Relaxed structures from a DFT study of the reaction NH2* → NH2(g) (desorption of a radical) at a surface C atom on otherwise H-covered 4H-SiC(000-1)

They can include metastable forms and reference structures, such as a clean host or a free molecule. Learned potentials proposed many of the starting structures, and made any amorphous part.

A slab (C48H25NSi48), relaxed in r2SCAN+rVV10 with the first 36 atoms held:
122
Lattice="10.6518 0 0 -5.3259 9.2247 0 0 0 25" pbc="T T F"
H 3.551 0 6
H 8.877 0 6
H 0.888 1.538 6
H 6.213 1.538 6
H -1.775 3.075 6
H 3.551 3.075 6
H 0.888 4.612 6
H 6.213 4.612 6
H -1.775 6.15 6
H 3.551 6.15 6
H -4.438 7.687 6
H 0.888 7.687 6
Si 3.551 0 7.49
Si 8.877 0 7.49
Si 0.888 1.538 7.49
Si 6.213 1.538 7.49
Si -1.775 3.075 7.49
Si 3.551 3.075 7.49
Si 0.888 4.612 7.49
Si 6.213 4.612 7.49
Si -1.775 6.15 7.49
Si 3.551 6.15 7.49
Si -4.438 7.687 7.49
Si 0.888 7.687 7.49
C 0 0 8.117
C 5.326 0 8.117
C 2.663 1.538 8.117
C 7.989 1.538 8.117
C 0 3.075 8.117
C 5.326 3.075 8.117
C -2.663 4.612 8.117
C 2.663 4.612 8.117
C 0 6.15 8.117
C 5.326 6.15 8.117
C -2.663 7.687 8.117
C 2.663 7.687 8.117
Si 0 -0.001 10.007
Si 5.326 0 10.008
Si 2.663 1.537 10.007
Si 7.989 1.537 10.008
Si 0 3.075 10.007
Si 5.326 3.075 10.007
Si -2.663 4.613 10.008
Si 2.663 4.613 10.007
Si 5.326 6.15 10.008
Si 0 6.15 10.007
Si -2.663 7.687 10.008
Si 2.663 7.687 10.008
C 3.551 0 10.642
C 8.876 0 10.642
C 0.887 1.537 10.64
C 6.213 1.538 10.642
C -1.775 3.075 10.642
C 3.55 3.075 10.64
C 0.887 4.613 10.64
C 6.213 4.612 10.642
C 3.551 6.15 10.642
C -1.775 6.15 10.642
C -4.438 7.687 10.642
C 0.888 7.687 10.643
Si 3.55 0 12.526
Si 8.876 0 12.526
Si 0.886 1.536 12.523
Si 6.215 1.538 12.526
Si -1.775 3.075 12.525
Si 3.549 3.075 12.522
Si 0.886 4.614 12.523
Si 6.215 4.611 12.526
Si 3.55 6.15 12.526
Si -1.776 6.151 12.526
Si -4.438 7.687 12.527
Si 0.888 7.688 12.527
C 1.773 3.075 13.146
C 1.776 0.001 13.157
C 7.101 0 13.157
C -0.887 1.537 13.155
C 4.436 1.54 13.154
C 7.102 3.075 13.156
C -0.887 4.613 13.155
C 4.436 4.609 13.154
C -3.551 6.15 13.157
C 1.776 6.149 13.157
C -0.887 7.688 13.156
C 4.439 7.686 13.156
Si 1.778 0.001 15.049
Si 7.103 0.002 15.05
Si -0.886 1.538 15.045
Si 4.449 1.542 15.042
Si 1.774 3.076 15.032
Si 7.102 3.075 15.049
Si -0.886 4.613 15.045
Si 4.449 4.608 15.041
Si -3.548 6.148 15.049
Si 1.778 6.15 15.049
Si -0.884 7.689 15.047
Si 4.442 7.685 15.047
C 3.555 0.005 15.645
C 0.891 1.539 15.643
C 6.219 1.538 15.645
C -1.772 3.075 15.642
C 0.89 4.612 15.643
C 6.219 4.612 15.645
C 3.555 6.145 15.646
C -1.772 6.152 15.643
C -4.435 7.687 15.644
C 0.891 7.687 15.644
C 3.555 9.223 15.643
C 3.55 3.075 15.676
H 8.88 0.001 16.744
H 0.873 1.542 16.744
H 6.202 1.55 16.744
H -1.774 3.075 16.743
H 0.873 4.608 16.744
H 6.203 4.6 16.744
H -1.772 6.149 16.744
H 3.565 6.164 16.747
H -4.437 7.686 16.745
H 0.889 7.689 16.745
H -1.76 9.213 16.746
N 3.607 3.072 17.175
H 3.096 2.272 17.54
H 3.13 3.892 17.542
